Relaxed structures from a DFT study of Cu at the Σ9 (221)[1-10] symmetric tilt grain boundary in bcc Mo

They can include metastable forms and reference structures, such as a clean host or a free molecule. Learned potentials proposed many of the starting structures, and made any amorphous part.

A periodic cell (1 Cu and 144 Mo atoms), relaxed in r2SCAN with the first 21 atoms held:
145
Lattice="6.6838 6.6838 0 -6.6838 6.6838 0 0 0 25.7116" pbc="T T T"
Mo -2.228 5.874 0.525
Mo 2.228 5.874 0.525
Mo 0 12.558 0.525
Mo 0 4.36 0.55
Mo -2.228 11.044 0.55
Mo 2.228 11.044 0.55
Mo -2.228 2.847 0.97
Mo 2.228 2.847 0.97
Mo 0 9.531 0.97
Mo 0 1.44 1.784
Mo -2.228 8.124 1.784
Mo 2.228 8.124 1.784
Mo -2.228 5.255 23.908
Mo 2.228 5.255 23.908
Mo 0 11.939 23.908
Mo -4.456 6.87 24.622
Mo 0 6.87 24.622
Mo 4.456 6.87 24.622
Mo 0 1.664 24.924
Mo -2.228 8.348 24.924
Mo 2.228 8.348 24.924
Mo -4.456 6.606 2.263
Mo 0.002 6.605 2.263
Mo 4.456 6.605 2.263
Mo -2.228 5.037 2.826
Mo 2.227 5.036 2.825
Mo 0.001 11.719 2.825
Mo -0.002 3.592 3.239
Mo -2.228 10.275 3.234
Mo 2.231 10.275 3.239
Mo -4.457 8.789 3.79
Mo 0.002 8.789 3.789
Mo 4.457 8.79 3.786
Mo 0 0.634 4.349
Mo -2.228 7.317 4.347
Mo 2.229 7.318 4.349
Mo -4.456 5.81 4.855
Mo 0.001 5.811 4.855
Mo 4.457 5.814 4.85
Mo -2.228 4.321 5.371
Mo 2.223 4.317 5.365
Mo 0.005 11.001 5.365
Mo -0.007 2.832 5.896
Mo -2.228 9.514 5.89
Mo 2.236 9.516 5.896
Mo -4.462 8.028 6.413
Mo 0.006 8.028 6.413
Mo 4.456 8.039 6.419
Mo -2.228 6.529 6.945
Mo 2.23 6.54 6.946
Mo -0.001 13.224 6.947
Mo 4.458 5.068 7.433
Mo -4.459 5.049 7.475
Mo 0.006 5.048 7.476
Mo -2.227 3.561 8.001
Mo 2.213 3.551 7.972
Mo 0.016 10.235 7.973
Mo -0.001 2.079 8.512
Mo -2.227 8.754 8.456
Mo 2.229 8.764 8.512
Mo 0.017 7.25 9.038
Mo -4.471 7.25 9.039
Mo 4.456 7.288 9.049
Mo -2.228 5.742 9.544
Mo 2.226 5.795 9.571
Mo 0.002 12.479 9.571
Mo -2.227 11.031 9.916
Mo 0.018 4.304 10.157
Mo 2.211 10.988 10.156
Mo -2.229 2.816 10.617
Mo 2.239 2.81 10.584
Mo -0.012 9.494 10.584
Mo -2.227 7.894 10.921
Mo 0.017 1.405 11.035
Mo 2.213 8.09 11.035
Mo 4.456 6.472 11.732
Mo -4.45 6.444 11.79
Mo -0.005 6.445 11.789
Mo -2.227 4.981 12.073
Mo 2.265 4.99 12.078
Cu -2.228 10.042 12.11
Mo -0.036 11.676 12.078
Mo -0.005 0.824 13.374
Mo -2.229 2.328 13.418
Mo 2.233 7.507 13.374
Mo -2.228 7.594 13.361
Mo 2.217 2.367 13.451
Mo 0.011 9.051 13.451
Mo -0.005 3.861 13.868
Mo 2.229 10.543 13.867
Mo -2.228 10.645 14.364
Mo -2.229 5.299 14.628
Mo 2.197 5.301 14.699
Mo 0.027 11.986 14.7
Mo -4.452 6.803 15.15
Mo -0.005 6.805 15.151
Mo 4.455 6.825 15.167
Mo -0.003 1.668 15.706
Mo -2.229 8.344 15.736
Mo 2.228 8.352 15.706
Mo -2.229 3.123 16.124
Mo 2.184 3.106 16.18
Mo 0.042 9.789 16.181
Mo -4.442 4.596 16.689
Mo -0.016 4.596 16.689
Mo 4.454 4.619 16.787
Mo -2.23 6.065 17.238
Mo 2.218 6.076 17.265
Mo 0.006 12.76 17.265
Mo -4.456 7.566 17.762
Mo -0.003 7.566 17.762
Mo 4.455 7.583 17.77
Mo -0.015 2.371 18.279
Mo -2.229 9.048 18.294
Mo 2.239 9.055 18.28
Mo -2.229 3.863 18.801
Mo 2.216 3.852 18.813
Mo 0.01 10.536 18.814
Mo -4.456 5.334 19.323
Mo -0.004 5.334 19.323
Mo 4.454 5.341 19.341
Mo 0.002 0.145 19.862
Mo -2.229 6.823 19.857
Mo 2.224 6.829 19.861
Mo -4.458 8.304 20.379
Mo 0.002 8.305 20.379
Mo 4.455 8.307 20.385
Mo -0.005 3.115 20.892
Mo -2.229 9.796 20.897
Mo 2.231 9.799 20.893
Mo -2.229 4.588 21.405
Mo 2.225 4.585 21.412
Mo 0.001 11.27 21.412
Mo -4.456 6.084 21.954
Mo -0.002 6.084 21.953
Mo 4.455 6.085 21.957
Mo 0 0.875 22.462
Mo -2.229 7.558 22.461
Mo 2.226 7.558 22.462
Mo -2.228 2.355 23.03
Mo 2.226 2.354 23.027
Mo 0 9.038 23.026
Mo -0.002 3.834 23.508
Mo -2.229 10.516 23.51
Mo 2.228 10.517 23.508

A periodic cell (1 Cu and 143 Mo atoms), relaxed in r2SCAN with the first 21 atoms held:
144
Lattice="6.6838 6.6838 0 -6.6838 6.6838 0 0 0 25.7116" pbc="T T T"
Mo -2.228 5.874 0.525
Mo 2.228 5.874 0.525
Mo 0 12.558 0.525
Mo 0 4.36 0.55
Mo -2.228 11.044 0.55
Mo 2.228 11.044 0.55
Mo -2.228 2.847 0.97
Mo 2.228 2.847 0.97
Mo 0 9.531 0.97
Mo 0 1.44 1.784
Mo -2.228 8.124 1.784
Mo 2.228 8.124 1.784
Mo -2.228 5.255 23.908
Mo 2.228 5.255 23.908
Mo 0 11.939 23.908
Mo -4.456 6.87 24.622
Mo 0 6.87 24.622
Mo 4.456 6.87 24.622
Mo 0 1.664 24.924
Mo -2.228 8.348 24.924
Mo 2.228 8.348 24.924
Mo -4.455 6.614 2.286
Mo 0.001 6.613 2.284
Mo 4.456 6.612 2.284
Mo 2.228 5.049 2.842
Mo -2.228 5.05 2.843
Mo 0.001 11.734 2.843
Mo -0.001 3.601 3.255
Mo -2.226 10.285 3.254
Mo 2.228 10.285 3.254
Mo -4.455 8.804 3.813
Mo 0 8.805 3.813
Mo 4.457 8.804 3.812
Mo -0.001 0.652 4.376
Mo -2.227 7.336 4.375
Mo 2.228 7.337 4.375
Mo -4.456 5.834 4.886
Mo 0.001 5.833 4.885
Mo 4.455 5.833 4.886
Mo -2.23 4.342 5.399
Mo 2.228 4.343 5.398
Mo 0.001 11.026 5.399
Mo -0.001 2.86 5.93
Mo -2.226 9.544 5.93
Mo 2.229 9.541 5.934
Mo -4.456 8.063 6.451
Mo 0.001 8.059 6.454
Mo 4.455 8.059 6.454
Mo -2.225 6.567 6.984
Mo 2.229 6.568 6.99
Mo -0.001 13.252 6.984
Mo -4.454 5.089 7.517
Mo 0.002 5.087 7.51
Mo 4.456 5.087 7.511
Mo -2.232 3.593 8.035
Mo 2.228 3.599 8.032
Mo 0.006 10.277 8.036
Mo -0.004 2.12 8.547
Mo -2.222 8.804 8.547
Mo 2.229 8.806 8.549
Mo -4.455 7.301 9.085
Mo 0.002 7.303 9.094
Mo 4.457 7.303 9.094
Mo -2.215 5.827 9.61
Mo 2.228 5.839 9.606
Mo -0.012 12.511 9.609
Mo 0 4.354 10.172
Mo -2.226 11.038 10.171
Mo 2.229 11.037 10.184
Mo 2.229 2.862 10.644
Mo -2.245 2.855 10.675
Mo 0.017 9.539 10.675
Mo 0.004 1.444 11.055
Mo -2.227 8.126 11.056
Mo 2.231 8.095 11.063
Mo -4.455 6.514 11.752
Mo 0.068 6.523 11.815
Mo 4.389 6.525 11.814
Mo -2.204 5.05 12.084
Mo 2.23 5.031 12.099
Mo -0.021 11.734 12.083
Mo -0.01 0.792 13.38
Mo -2.209 2.303 13.41
Mo 2.229 2.314 13.405
Cu 2.229 7.425 13.374
Mo -2.218 7.476 13.381
Mo -0.018 8.988 13.409
Mo -0.011 3.827 13.791
Mo 2.228 10.422 13.803
Mo -2.218 10.509 13.791
Mo -2.236 5.224 14.65
Mo 2.226 5.224 14.63
Mo 0.006 11.909 14.649
Mo -4.456 6.738 15.123
Mo 0.062 6.756 15.08
Mo 4.394 6.755 15.081
Mo 0.002 1.62 15.692
Mo -2.232 8.305 15.692
Mo 2.227 8.307 15.651
Mo -2.236 3.059 16.094
Mo 2.227 3.065 16.105
Mo 0.007 9.744 16.094
Mo -4.457 4.55 16.646
Mo -0.006 4.556 16.645
Mo 4.46 4.556 16.645
Mo -2.217 6.025 17.207
Mo 2.226 6.03 17.211
Mo -0.014 12.709 17.207
Mo -4.457 7.517 17.724
Mo 0.006 7.524 17.711
Mo 4.448 7.524 17.711
Mo -0.001 2.336 18.237
Mo -2.23 9.021 18.238
Mo 2.227 9.019 18.243
Mo -2.231 3.817 18.765
Mo 2.227 3.821 18.759
Mo 0.002 10.502 18.765
Mo -4.457 5.304 19.282
Mo -0.003 5.303 19.289
Mo 4.456 5.304 19.288
Mo -0.006 0.112 19.823
Mo -2.224 6.796 19.823
Mo 2.227 6.793 19.82
Mo -4.456 8.277 20.35
Mo -0.001 8.278 20.345
Mo 4.457 8.279 20.346
Mo 0.001 3.091 20.862
Mo -2.23 9.775 20.863
Mo 2.227 9.771 20.865
Mo -2.23 4.566 21.383
Mo 2.227 4.567 21.382
Mo 0.001 11.249 21.383
Mo -4.457 6.065 21.927
Mo 0 6.065 21.931
Mo 4.454 6.065 21.931
Mo -0.001 0.859 22.444
Mo -2.228 7.542 22.444
Mo 2.228 7.544 22.441
Mo -2.227 2.339 23.005
Mo 2.227 2.339 23.007
Mo -0.002 9.024 23.007
Mo -0.002 3.827 23.491
Mo -2.229 10.51 23.49
Mo 2.227 10.51 23.49

A periodic cell (1 Cu and 143 Mo atoms), relaxed in r2SCAN with the first 21 atoms held:
144
Lattice="6.6838 6.6838 0 -6.6838 6.6838 0 0 0 25.7116" pbc="T T T"
Mo -2.228 5.874 0.525
Mo 2.228 5.874 0.525
Mo 0 12.558 0.525
Mo 0 4.36 0.55
Mo -2.228 11.044 0.55
Mo 2.228 11.044 0.55
Mo -2.228 2.847 0.97
Mo 2.228 2.847 0.97
Mo 0 9.531 0.97
Mo 0 1.44 1.784
Mo -2.228 8.124 1.784
Mo 2.228 8.124 1.784
Mo -2.228 5.255 23.908
Mo 2.228 5.255 23.908
Mo 0 11.939 23.908
Mo -4.456 6.87 24.622
Mo 0 6.87 24.622
Mo 4.456 6.87 24.622
Mo 0 1.664 24.924
Mo -2.228 8.348 24.924
Mo 2.228 8.348 24.924
Mo -4.455 6.595 2.284
Mo 0.001 6.596 2.278
Mo 4.456 6.595 2.28
Mo -2.23 5.026 2.841
Mo 2.228 5.022 2.839
Mo 0.001 11.71 2.84
Mo -0.001 3.578 3.26
Mo -2.227 10.261 3.26
Mo 2.228 10.261 3.255
Mo -4.456 8.769 3.814
Mo -0.001 8.771 3.816
Mo 4.458 8.771 3.815
Mo -0.002 0.611 4.374
Mo -2.227 7.295 4.374
Mo 2.227 7.294 4.374
Mo -4.456 5.792 4.894
Mo -0.001 5.788 4.886
Mo 4.457 5.788 4.886
Mo -2.234 4.293 5.397
Mo 2.227 4.293 5.399
Mo 0.004 10.977 5.398
Mo 0.001 2.805 5.935
Mo -2.229 9.488 5.935
Mo 2.228 9.491 5.919
Mo -0.003 7.999 6.45
Mo -4.457 7.997 6.453
Mo 4.458 7.999 6.45
Mo -2.218 6.501 7
Mo 2.227 6.498 6.979
Mo -0.011 13.185 7
Mo -4.455 5.024 7.521
Mo -0.015 5.015 7.509
Mo 4.472 5.014 7.509
Mo -2.236 3.513 8.048
Mo 2.228 3.51 8.031
Mo 0.007 10.197 8.048
Mo -0.021 2.041 8.54
Mo -2.209 8.726 8.539
Mo 2.228 8.746 8.475
Mo -4.456 7.207 9.104
Mo 0.044 7.213 9.127
Mo 4.41 7.213 9.127
Mo -2.222 5.744 9.621
Mo 2.228 5.682 9.561
Mo -0.006 12.428 9.621
Mo -0.022 4.242 10.197
Mo -2.204 10.926 10.198
Mo 2.228 10.921 10.193
Mo 2.227 2.745 10.61
Mo -2.287 2.737 10.696
Mo 0.056 9.42 10.696
Cu 2.225 7.843 10.785
Mo -0.025 1.372 11.016
Mo -2.204 8.057 11.015
Mo -4.452 6.429 11.853
Mo 2.23 4.912 12.01
Mo 0.055 6.384 12.039
Mo 4.405 6.388 12.03
Mo -2.225 4.952 12.079
Mo 0.002 11.639 12.08
Mo 2.233 7.764 13.182
Mo 0 0.878 13.352
Mo 2.232 2.404 13.424
Mo -2.216 7.564 13.35
Mo -2.203 2.445 13.485
Mo -0.017 9.132 13.485
Mo 0.004 3.921 13.848
Mo -2.227 10.605 13.846
Mo 2.232 10.638 13.823
Mo 2.231 5.429 14.519
Mo -2.218 5.362 14.633
Mo -0.005 12.046 14.634
Mo -4.452 6.835 15.136
Mo 0.019 6.848 15.111
Mo 4.444 6.848 15.111
Mo 2.231 8.378 15.623
Mo 0.013 1.706 15.686
Mo -2.237 8.391 15.684
Mo -2.227 3.162 16.101
Mo 2.231 3.175 16.077
Mo 0.005 9.845 16.101
Mo 0.019 4.646 16.642
Mo 4.441 4.646 16.643
Mo -4.454 4.632 16.662
Mo -2.222 6.107 17.216
Mo 2.229 6.111 17.186
Mo -0.003 12.791 17.217
Mo -4.454 7.6 17.73
Mo 0.008 7.605 17.714
Mo 4.451 7.606 17.714
Mo 0.004 2.408 18.239
Mo -2.229 9.092 18.239
Mo 2.229 9.086 18.235
Mo -2.222 3.885 18.768
Mo 2.23 3.886 18.765
Mo -0.003 10.569 18.768
Mo -4.455 5.364 19.292
Mo 0.006 5.364 19.285
Mo 4.451 5.365 19.285
Mo -0.002 0.168 19.826
Mo 2.229 6.849 19.82
Mo -2.225 6.851 19.826
Mo 0.001 8.325 20.349
Mo 4.457 8.326 20.349
Mo -4.454 8.328 20.352
Mo 0.001 3.133 20.866
Mo -2.228 9.817 20.866
Mo 2.228 9.816 20.862
Mo -2.227 4.603 21.381
Mo 2.228 4.605 21.381
Mo -0.001 11.287 21.381
Mo -4.456 6.094 21.931
Mo 0.001 6.095 21.931
Mo 4.455 6.095 21.932
Mo 0 0.884 22.446
Mo -2.227 7.568 22.446
Mo 2.228 7.569 22.444
Mo -2.228 2.36 23.003
Mo 2.228 2.359 23.005
Mo 0.001 9.044 23.004
Mo -0.001 3.839 23.49
Mo -2.229 10.523 23.49
Mo 2.228 10.523 23.489

A periodic cell (1 Cu and 143 Mo atoms), relaxed in r2SCAN with the first 21 atoms held:
144
Lattice="6.6838 6.6838 0 -6.6838 6.6838 0 0 0 25.7116" pbc="T T T"
Mo -2.228 5.874 0.525
Mo 2.228 5.874 0.525
Mo 0 12.558 0.525
Mo 0 4.36 0.55
Mo -2.228 11.044 0.55
Mo 2.228 11.044 0.55
Mo -2.228 2.847 0.97
Mo 2.228 2.847 0.97
Mo 0 9.531 0.97
Mo 0 1.44 1.784
Mo -2.228 8.124 1.784
Mo 2.228 8.124 1.784
Mo -2.228 5.255 23.908
Mo 2.228 5.255 23.908
Mo 0 11.939 23.908
Mo -4.456 6.87 24.622
Mo 0 6.87 24.622
Mo 4.456 6.87 24.622
Mo 0 1.664 24.924
Mo -2.228 8.348 24.924
Mo 2.228 8.348 24.924
Mo -4.455 6.613 2.283
Mo 0 6.614 2.284
Mo 4.455 6.614 2.284
Mo -2.228 5.051 2.844
Mo 2.229 5.052 2.845
Mo 0 11.736 2.846
Mo 0.001 3.602 3.257
Mo -2.225 10.286 3.254
Mo 2.227 10.285 3.254
Mo -4.456 8.807 3.813
Mo 0 8.806 3.814
Mo 4.456 8.806 3.814
Mo 0 0.653 4.371
Mo -2.229 7.337 4.375
Mo 2.228 7.337 4.376
Mo -4.457 5.836 4.89
Mo 0 5.835 4.886
Mo 4.458 5.836 4.889
Mo -2.233 4.343 5.4
Mo 2.232 4.342 5.4
Mo -0.001 11.024 5.403
Mo 0 2.861 5.933
Mo -2.229 9.544 5.932
Mo 2.229 9.544 5.932
Mo -4.46 8.062 6.454
Mo 0 8.059 6.455
Mo 4.459 8.062 6.454
Mo -2.232 6.569 6.99
Mo 2.233 6.569 6.99
Mo 0 13.253 6.989
Mo -4.466 5.087 7.522
Mo 0 5.084 7.508
Mo 4.468 5.088 7.522
Mo -2.243 3.599 8.041
Mo 2.242 3.598 8.04
Mo 0 10.279 8.034
Mo 0 2.125 8.545
Mo -2.234 8.8 8.542
Mo 2.234 8.801 8.541
Mo -4.463 7.302 9.104
Mo 0.001 7.286 9.077
Mo 4.463 7.303 9.104
Mo -2.243 5.821 9.604
Mo 2.243 5.82 9.604
Mo 0 12.52 9.629
Mo 0 4.35 10.174
Mo -2.172 11.039 10.21
Mo 2.17 11.039 10.211
Mo 0 9.511 10.629
Mo -2.244 2.869 10.655
Mo 2.244 2.868 10.656
Mo 0.001 1.484 11.041
Mo -2.219 8.124 11.053
Mo 2.222 8.125 11.054
Mo -4.458 6.497 11.816
Mo 0 6.493 11.761
Mo 4.459 6.5 11.813
Mo -2.248 5.035 12.084
Mo 2.249 5.035 12.085
Cu -0.001 11.569 12.102
Mo 0 0.737 13.302
Mo -2.226 2.31 13.402
Mo 2.225 2.31 13.402
Mo -2.22 7.466 13.377
Mo 2.22 7.465 13.376
Mo -0.001 8.99 13.351
Mo -2.214 10.497 13.743
Mo 2.212 10.496 13.745
Mo -0.001 3.802 13.79
Mo -2.231 5.215 14.646
Mo 2.23 5.215 14.646
Mo 0 11.895 14.589
Mo -4.455 6.721 15.111
Mo -0.001 6.746 15.123
Mo 4.455 6.722 15.111
Mo -0.001 1.598 15.634
Mo -2.227 8.305 15.683
Mo 2.226 8.306 15.683
Mo -2.229 3.053 16.083
Mo 2.228 3.053 16.083
Mo -0.001 9.763 16.081
Mo -4.463 4.544 16.64
Mo 0 4.532 16.644
Mo 4.463 4.545 16.64
Mo -2.228 6.014 17.212
Mo 2.225 6.014 17.212
Mo -0.002 12.713 17.208
Mo -4.461 7.516 17.712
Mo 0 7.517 17.72
Mo 4.459 7.517 17.712
Mo -0.001 2.327 18.227
Mo -2.228 9.012 18.235
Mo 2.225 9.012 18.235
Mo -2.23 3.81 18.762
Mo 2.228 3.809 18.762
Mo 0 10.499 18.76
Mo -4.459 5.299 19.286
Mo -0.001 5.295 19.286
Mo 4.456 5.298 19.286
Mo -0.001 0.104 19.82
Mo -2.23 6.79 19.822
Mo 2.229 6.789 19.822
Mo -4.455 8.274 20.346
Mo 0 8.273 20.346
Mo 4.456 8.274 20.345
Mo 0 3.082 20.857
Mo -2.228 9.769 20.86
Mo 2.226 9.768 20.86
Mo -2.229 4.561 21.382
Mo 2.227 4.561 21.382
Mo -0.001 11.246 21.383
Mo -4.457 6.061 21.928
Mo -0.001 6.06 21.927
Mo 4.455 6.061 21.928
Mo -0.001 0.857 22.442
Mo -2.229 7.539 22.442
Mo 2.227 7.54 22.442
Mo -2.228 2.337 23.002
Mo 2.227 2.337 23.002
Mo -0.001 9.02 23.004
Mo -0.001 3.824 23.49
Mo -2.229 10.508 23.489
Mo 2.227 10.509 23.49

A periodic cell (1 Cu and 144 Mo atoms), relaxed in r2SCAN with the first 21 atoms held:
145
Lattice="6.6838 6.6838 0 -6.6838 6.6838 0 0 0 25.7116" pbc="T T T"
Mo -2.228 5.874 0.525
Mo 2.228 5.874 0.525
Mo 0 12.558 0.525
Mo 0 4.36 0.55
Mo -2.228 11.044 0.55
Mo 2.228 11.044 0.55
Mo -2.228 2.847 0.97
Mo 2.228 2.847 0.97
Mo 0 9.531 0.97
Mo 0 1.44 1.784
Mo -2.228 8.124 1.784
Mo 2.228 8.124 1.784
Mo -2.228 5.255 23.908
Mo 2.228 5.255 23.908
Mo 0 11.939 23.908
Mo -4.456 6.87 24.622
Mo 0 6.87 24.622
Mo 4.456 6.87 24.622
Mo 0 1.664 24.924
Mo -2.228 8.348 24.924
Mo 2.228 8.348 24.924
Mo -4.457 6.626 2.264
Mo 0 6.628 2.261
Mo 4.457 6.625 2.265
Mo -2.227 5.066 2.83
Mo 2.226 5.066 2.831
Mo -0.001 11.748 2.831
Mo 0 3.619 3.231
Mo -2.226 10.303 3.233
Mo 2.226 10.303 3.233
Mo -4.453 8.828 3.787
Mo 0 8.828 3.784
Mo 4.453 8.828 3.787
Mo -0.001 0.679 4.347
Mo -2.23 7.363 4.346
Mo 2.229 7.363 4.346
Mo -0.001 5.865 4.85
Mo -4.456 5.863 4.851
Mo 4.456 5.863 4.852
Mo -2.233 4.374 5.361
Mo 2.232 4.373 5.361
Mo -0.001 11.063 5.37
Mo 0 2.893 5.883
Mo -2.221 9.582 5.894
Mo 2.22 9.582 5.893
Mo -4.454 8.098 6.413
Mo -0.001 8.104 6.405
Mo 4.452 8.099 6.413
Mo -2.232 6.618 6.937
Mo 2.232 6.618 6.938
Mo 0 13.293 6.94
Mo 0.001 5.142 7.442
Mo -4.453 5.13 7.469
Mo 4.454 5.129 7.469
Mo -2.236 3.641 7.968
Mo 2.235 3.642 7.969
Mo 0 10.339 7.991
Mo -0.001 2.163 8.484
Mo -2.211 8.852 8.502
Mo 2.211 8.853 8.502
Mo -4.463 7.365 9.035
Mo 0 7.382 9.025
Mo 4.464 7.364 9.034
Mo -2.238 5.895 9.542
Mo 2.237 5.896 9.542
Mo 0 12.555 9.559
Mo 0 4.429 9.974
Mo -2.219 11.086 10.11
Mo 2.218 11.086 10.111
Mo -2.277 2.912 10.576
Mo 2.276 2.912 10.575
Mo -0.001 9.619 10.64
Mo 0.001 1.481 11.032
Mo -2.244 8.194 11.055
Mo 2.245 8.193 11.055
Mo -4.474 6.592 11.696
Mo 0.001 6.649 11.665
Mo 4.474 6.594 11.695
Mo -2.253 5.128 12.033
Mo 2.253 5.126 12.033
Mo 0 11.801 12.067
Mo 0 3.793 12.367
Mo 0 0.844 13.441
Mo -2.227 2.296 13.354
Mo 2.229 2.299 13.355
Mo -2.216 7.445 13.389
Mo 2.218 7.442 13.39
Mo 0.003 8.984 13.409
Mo -2.229 10.479 13.838
Mo 2.23 10.481 13.839
Mo 0.001 11.857 14.649
Cu 0.001 3.57 14.669
Mo -2.202 5.158 14.678
Mo 2.204 5.156 14.68
Mo -4.439 6.689 15.124
Mo 0.001 6.674 15.143
Mo 4.441 6.688 15.126
Mo -2.224 8.262 15.709
Mo 2.224 8.261 15.709
Mo -0.001 1.437 15.839
Mo 0 9.704 16.125
Mo -2.228 3.007 16.177
Mo 2.231 3.006 16.177
Mo -4.448 4.502 16.668
Mo 4.449 4.502 16.669
Mo 0 4.541 16.872
Mo -2.233 5.984 17.247
Mo 2.231 5.985 17.247
Mo 0 12.633 17.255
Mo -4.432 7.47 17.772
Mo 0 7.503 17.758
Mo 4.432 7.471 17.773
Mo 0 2.284 18.324
Mo -2.223 8.977 18.269
Mo 2.223 8.977 18.268
Mo -2.247 3.775 18.822
Mo 2.248 3.776 18.822
Mo 0 10.464 18.795
Mo -4.459 5.265 19.317
Mo 4.457 5.265 19.318
Mo -0.001 5.284 19.356
Mo 0 0.073 19.861
Mo -2.225 6.767 19.862
Mo 2.224 6.766 19.862
Mo -4.448 8.249 20.38
Mo 4.449 8.249 20.381
Mo 0.001 8.257 20.375
Mo 0 3.062 20.899
Mo -2.223 9.748 20.895
Mo 2.223 9.748 20.895
Mo -2.232 4.543 21.409
Mo 2.232 4.543 21.409
Mo 0 11.226 21.406
Mo -4.456 6.048 21.952
Mo 4.455 6.049 21.953
Mo -0.001 6.05 21.959
Mo 0 0.844 22.458
Mo -2.228 7.531 22.459
Mo 2.226 7.532 22.458
Mo -2.228 2.332 23.03
Mo 2.228 2.332 23.029
Mo -0.001 9.017 23.032
Mo -0.001 3.818 23.511
Mo -2.228 10.504 23.508
Mo 2.225 10.503 23.507

A periodic cell (1 Cu and 143 Mo atoms), relaxed in r2SCAN with the first 21 atoms held:
144
Lattice="6.6838 6.6838 0 -6.6838 6.6838 0 0 0 25.7116" pbc="T T T"
Mo -2.228 5.874 0.525
Mo 2.228 5.874 0.525
Mo 0 12.558 0.525
Mo 0 4.36 0.55
Mo -2.228 11.044 0.55
Mo 2.228 11.044 0.55
Mo -2.228 2.847 0.97
Mo 2.228 2.847 0.97
Mo 0 9.531 0.97
Mo 0 1.44 1.784
Mo -2.228 8.124 1.784
Mo 2.228 8.124 1.784
Mo -2.228 5.255 23.908
Mo 2.228 5.255 23.908
Mo 0 11.939 23.908
Mo -4.456 6.87 24.622
Mo 0 6.87 24.622
Mo 4.456 6.87 24.622
Mo 0 1.664 24.924
Mo -2.228 8.348 24.924
Mo 2.228 8.348 24.924
Mo -4.457 6.628 2.288
Mo -0.001 6.629 2.287
Mo 4.455 6.63 2.287
Mo -2.229 5.069 2.848
Mo 2.229 5.071 2.849
Mo 0 11.754 2.849
Mo 0.001 3.62 3.252
Mo -2.228 10.304 3.252
Mo 2.229 10.303 3.254
Mo -4.457 8.831 3.814
Mo 0 8.83 3.815
Mo 4.457 8.83 3.814
Mo -0.001 0.687 4.376
Mo -2.228 7.369 4.375
Mo 2.227 7.367 4.374
Mo -4.456 5.869 4.89
Mo 0 5.866 4.888
Mo 4.457 5.868 4.889
Mo -2.227 4.381 5.401
Mo 2.227 4.381 5.401
Mo 0 11.064 5.399
Mo -0.001 2.9 5.938
Mo -2.228 9.585 5.933
Mo 2.228 9.586 5.933
Mo -4.454 8.11 6.458
Mo -0.001 8.107 6.458
Mo 4.452 8.11 6.458
Mo -2.229 6.619 6.985
Mo 2.228 6.619 6.984
Mo 0 13.303 6.989
Mo -4.461 5.138 7.513
Mo 0.001 5.135 7.512
Mo 4.463 5.139 7.514
Mo -2.231 3.651 8.039
Mo 2.231 3.652 8.039
Mo -0.001 10.342 8.04
Mo 0 2.18 8.573
Mo -2.226 8.866 8.566
Mo 2.225 8.864 8.566
Mo -4.457 7.372 9.088
Mo 0 7.372 9.086
Mo 4.457 7.371 9.088
Mo -2.226 5.877 9.592
Mo 2.226 5.876 9.592
Mo 0.001 12.586 9.611
Mo -0.001 4.403 10.174
Mo -2.216 11.101 10.164
Mo 2.215 11.102 10.162
Mo -2.23 2.932 10.707
Mo 2.227 2.932 10.708
Mo -0.001 9.654 10.723
Mo 0 1.495 11.147
Mo -2.217 8.189 11.091
Mo 2.217 8.19 11.091
Mo -4.444 6.617 11.704
Mo -0.001 6.615 11.713
Mo 4.443 6.616 11.705
Mo -2.239 5.111 12.105
Mo 2.236 5.112 12.106
Mo 0 11.811 12.201
Mo -2.215 10.461 13.112
Mo 2.214 10.462 13.116
Mo -2.22 2.282 13.406
Mo 2.221 2.28 13.405
Mo -2.222 7.438 13.417
Mo 2.22 7.44 13.416
Mo 0 8.973 13.441
Mo -0.001 0.686 13.49
Mo 0.002 3.768 13.746
Mo -2.239 5.143 14.671
Mo 2.245 5.143 14.671
Cu 0.002 11.639 14.708
Mo -4.48 6.63 15.029
Mo 4.481 6.629 15.028
Mo 0.001 6.645 15.096
Mo 0 1.603 15.719
Mo -2.234 8.249 15.72
Mo 2.233 8.249 15.72
Mo -2.243 3.005 16.105
Mo 2.244 3.005 16.106
Mo 0.001 9.62 16.153
Mo 0.002 4.499 16.641
Mo -2.175 11.171 16.588
Mo 2.178 11.17 16.589
Mo -2.244 5.969 17.198
Mo 2.245 5.969 17.197
Mo 0 12.661 17.181
Mo -4.466 7.464 17.7
Mo 0.001 7.451 17.729
Mo 4.468 7.464 17.7
Mo 0 2.289 18.237
Mo -2.237 8.963 18.25
Mo 2.237 8.963 18.25
Mo -2.239 3.77 18.755
Mo 2.241 3.77 18.755
Mo 0.001 10.452 18.759
Mo -4.463 5.26 19.274
Mo 0 5.258 19.287
Mo 4.463 5.259 19.274
Mo 0 0.065 19.816
Mo -2.232 6.753 19.816
Mo 2.233 6.753 19.816
Mo -4.461 8.241 20.343
Mo 0.001 8.24 20.344
Mo 4.463 8.24 20.344
Mo 0 3.057 20.856
Mo -2.228 9.741 20.857
Mo 2.228 9.742 20.857
Mo -2.233 4.535 21.378
Mo 2.233 4.535 21.379
Mo 0 11.22 21.375
Mo -4.457 6.042 21.926
Mo 0 6.04 21.928
Mo 4.457 6.042 21.925
Mo 0 0.84 22.44
Mo -2.229 7.522 22.436
Mo 2.229 7.523 22.436
Mo -2.228 2.325 23.001
Mo 2.227 2.325 23.002
Mo 0.001 9.007 23.002
Mo -0.001 3.817 23.486
Mo -2.227 10.499 23.489
Mo 2.225 10.499 23.489
